Relaxed point defects in Ag2In2Se3S (C2)

Each is one defect in a periodic cell, named by the atoms that it adds and removes. Nearby atoms may have rearranged, and its site needn't be the most stable one. Unless it was free, the lattice is the bulk crystal's, which may come from another functional.

As in place of one Se atom (Ag12AsIn12S6Se17, charge +1), relaxed in r2SCAN+rVV10:
48
Lattice="-6.5161 -9.1972 0.0304 6.5161 -9.1972 -0.0304 -5.4501 0 10.6156" pbc="T T T"
Se -0.014 -7.756 0.026
Se 0.025 -13.835 0.069
Ag -1.895 -12.296 1.122
Ag -1.515 -5.991 1.103
Se 2.632 -10.989 1.174
Ag 4.494 -9.177 1.214
Se 2.484 -4.627 1.227
As -4.421 -8.483 1.435
In 0.63 -2.927 1.788
In 0.857 -9.313 1.931
In 0.672 -15.52 1.959
S -1.15 -10.54 2.728
S -1.466 -16.531 2.751
S -1.216 -4.29 2.835
In -2.555 -8.575 3.23
Se -5.105 -10.061 3.291
In -3.48 -15.222 3.369
In -3.383 -3.128 3.365
Se 1.355 -7.861 4.038
Se -5.168 -4.848 4.045
Ag -0.723 -12.502 4.216
Ag -7.47 -9.356 4.178
Ag -0.722 -6.31 4.239
Se -2.775 -1.559 5.339
Se -2.789 -13.714 5.365
Se -2.691 -7.527 5.55
Ag 1.777 -9.314 6.427
Ag -4.873 -6.198 6.403
Se -0.261 -10.943 6.473
Se -6.819 -7.882 6.507
Se -0.183 -4.774 6.55
Ag -4.653 -12.453 6.749
In -2.144 -15.423 7.242
In -2.078 -3.16 7.268
In -1.994 -9.258 7.358
S -4.116 -16.716 8.05
S -4.079 -10.48 8.018
S -4.087 -4.463 7.988
In -6.162 -3.217 8.546
In -6.171 -9.247 8.61
In -6.124 -15.364 8.709
Se -7.949 -10.953 9.386
Se -1.444 -7.812 9.441
Se -7.973 -4.871 9.397
Ag -3.5 -12.415 9.51
Ag -10.098 -9.476 9.522
Ag -3.509 -6.234 9.648
Se -5.716 -1.535 10.438

As in place of one Se atom (Ag12AsIn12S6Se17, atomic moments summing to 0.6 μB), relaxed in r2SCAN+rVV10:
48
Lattice="-6.5161 -9.1972 0.0304 6.5161 -9.1972 -0.0304 -5.4501 0 10.6156" pbc="T T T"
Se -0.066 -13.767 0.016
Se 0.058 -7.701 0.003
Se 0.029 -1.486 0.033
Ag -1.866 -6.206 0.992
Ag -2.012 -12.321 1.12
Ag 4.523 -9.302 1.072
As -3.893 -7.765 1.121
Se 2.483 -10.905 1.237
Se 2.468 -4.748 1.227
In 0.687 -15.437 1.89
In 0.636 -9.266 2.011
In 0.63 -3.094 2.001
S -1.374 -16.66 2.651
S -1.367 -10.55 2.722
S -1.394 -4.423 2.651
In -3.445 -9.201 3.236
In -3.368 -15.345 3.34
In -3.411 -3.113 3.36
Se -5.23 -4.806 4.046
Se -5.213 -10.905 4.107
Se 1.297 -7.803 4.056
Ag -0.728 -12.4 4.246
Ag -7.258 -9.297 4.236
Ag -0.786 -6.247 4.241
Se -2.737 -13.781 5.318
Se -2.768 -7.68 5.277
Se -2.731 -1.524 5.3
Ag 1.832 -9.25 6.348
Ag -4.707 -12.372 6.424
Ag -4.699 -6.217 6.365
Se -0.21 -10.866 6.521
Se -0.254 -4.759 6.529
Se -6.757 -7.822 6.569
In -2.086 -9.218 7.236
In -2.061 -15.338 7.277
In -2.083 -3.086 7.267
S -4.094 -16.635 7.969
S -4.079 -10.54 7.974
S -4.086 -4.406 7.963
In -6.095 -9.236 8.642
In -6.064 -3.042 8.643
In -6.126 -15.33 8.667
Se -1.418 -7.845 9.344
Se -7.963 -10.871 9.392
Se -7.924 -4.698 9.369
Ag -3.452 -6.23 9.535
Ag -3.528 -12.394 9.553
Ag -9.979 -9.209 9.622

As in place of one Se atom (Ag32AsIn32S16Se47, charge -1), relaxed in r2SCAN+rVV10:
128
Lattice="4.8571 0 15.8626 15.7572 0 -5.3685 10.3072 12.2629 5.2471" pbc="T T T"
In 16.533 2.931 -3.464
S 14.413 1.745 -2.702
In 12.408 3.027 -2.022
In 18.894 6.1 -2.036
Se 17.026 4.461 -1.364
Se 10.535 1.385 -1.298
Se 19.539 7.681 -0.07
Se 6.505 1.544 -0.003
Se 13.007 4.609 -0.045
Ag 17.545 3.033 0.893
Ag 11.018 6.068 0.994
Ag 17.534 9.131 0.954
Ag 24.077 12.207 0.956
As 2.597 1.372 1.061
Se 22.042 10.581 1.145
Se 15.528 1.379 1.166
Ag 4.47 3.026 1.187
Se 8.998 4.439 1.196
Se 15.526 7.484 1.158
In 13.685 3.035 1.903
In 7.176 6.125 1.931
In 20.19 6.098 1.879
In 13.693 9.151 1.898
In 20.188 12.227 1.882
S 11.679 1.72 2.605
S 18.196 4.769 2.579
S 11.675 7.853 2.599
S 18.18 10.913 2.568
S 5.198 4.829 2.7
In 3.127 0.053 3.171
In 22.708 9.179 3.223
In 9.667 3.044 3.278
In 16.201 6.109 3.252
In 9.679 9.185 3.307
In 16.184 12.249 3.275
Se 20.851 7.524 3.947
Se 7.824 1.38 3.994
Se 14.339 4.457 3.978
Se 7.827 7.524 4.015
Se 14.323 10.583 3.955
Ag 25.341 12.156 4.07
Ag 5.722 2.924 4.226
Ag 18.818 2.96 4.17
Ag 12.277 6.052 4.206
Ag 18.782 9.109 4.169
Se 16.821 1.547 5.23
Se 16.803 7.684 5.225
Se 23.353 10.747 5.188
Se 3.753 1.519 5.276
Se 10.301 4.609 5.254
Se 10.309 10.749 5.262
Ag 21.342 6.07 6.215
Ag 21.357 12.203 6.219
Ag 14.821 3.005 6.253
Ag 8.291 6.061 6.284
Ag 14.822 9.196 6.256
Se 19.313 4.449 6.447
Se 12.797 1.377 6.485
Se 6.277 4.432 6.522
Se 12.809 7.533 6.484
Se 19.336 10.573 6.454
In 23.981 9.167 7.147
In 10.947 3.036 7.213
In 17.47 6.108 7.174
In 10.956 9.19 7.238
In 17.45 12.202 7.179
S 8.947 1.717 7.907
S 15.469 4.785 7.879
S 8.947 7.849 7.896
S 22 7.83 7.863
S 15.491 10.89 7.945
In 19.989 3.071 8.547
In 19.991 9.163 8.526
In 26.5 12.25 8.495
In 6.947 3.048 8.61
In 13.469 6.121 8.554
Se 24.649 10.585 9.221
Se 5.111 1.368 9.316
Se 18.145 1.383 9.261
Se 11.62 4.454 9.281
Se 18.161 7.488 9.26
Se 11.655 10.582 9.297
Ag 22.576 5.983 9.444
Ag 22.578 12.16 9.433
Ag 16.078 2.961 9.456
Ag 9.556 6.047 9.492
Ag 16.1 9.055 9.487
Se 14.097 1.543 10.537
Se 20.588 4.613 10.527
Se 14.093 7.671 10.541
Se 20.607 10.738 10.5
Se 7.597 4.613 10.575
Ag 25.127 9.14 11.505
Ag 18.606 12.208 11.516
Ag 12.096 3.001 11.561
Ag 18.604 6.047 11.574
Ag 12.103 9.158 11.563
Se 23.113 7.507 11.734
Se 10.071 1.383 11.803
Se 16.574 4.429 11.764
Se 10.083 7.523 11.782
Se 16.587 10.58 11.76
In 27.779 12.24 12.438
In 14.737 6.092 12.493
In 21.267 9.165 12.456
In 14.736 12.248 12.469
In 8.217 3.035 12.551
S 6.185 1.719 13.138
S 19.248 7.87 13.147
S 25.773 10.918 13.13
S 12.73 4.785 13.187
S 12.75 10.919 13.208
In 17.248 9.194 13.839
In 23.771 12.243 13.814
In 10.71 6.103 13.859
Se 21.919 10.584 14.533
Se 8.911 4.42 14.634
Se 15.417 7.509 14.562
Ag 19.817 6.023 14.698
Ag 26.367 9.1 14.718
Ag 13.307 2.949 14.756
Ag 13.343 9.075 14.755
Ag 19.865 12.185 14.756
Se 11.359 7.677 15.828
Se 17.896 10.741 15.816
Ag 15.86 12.143 16.832
Se 13.834 10.545 17.072
Ag 17.133 12.242 20.088
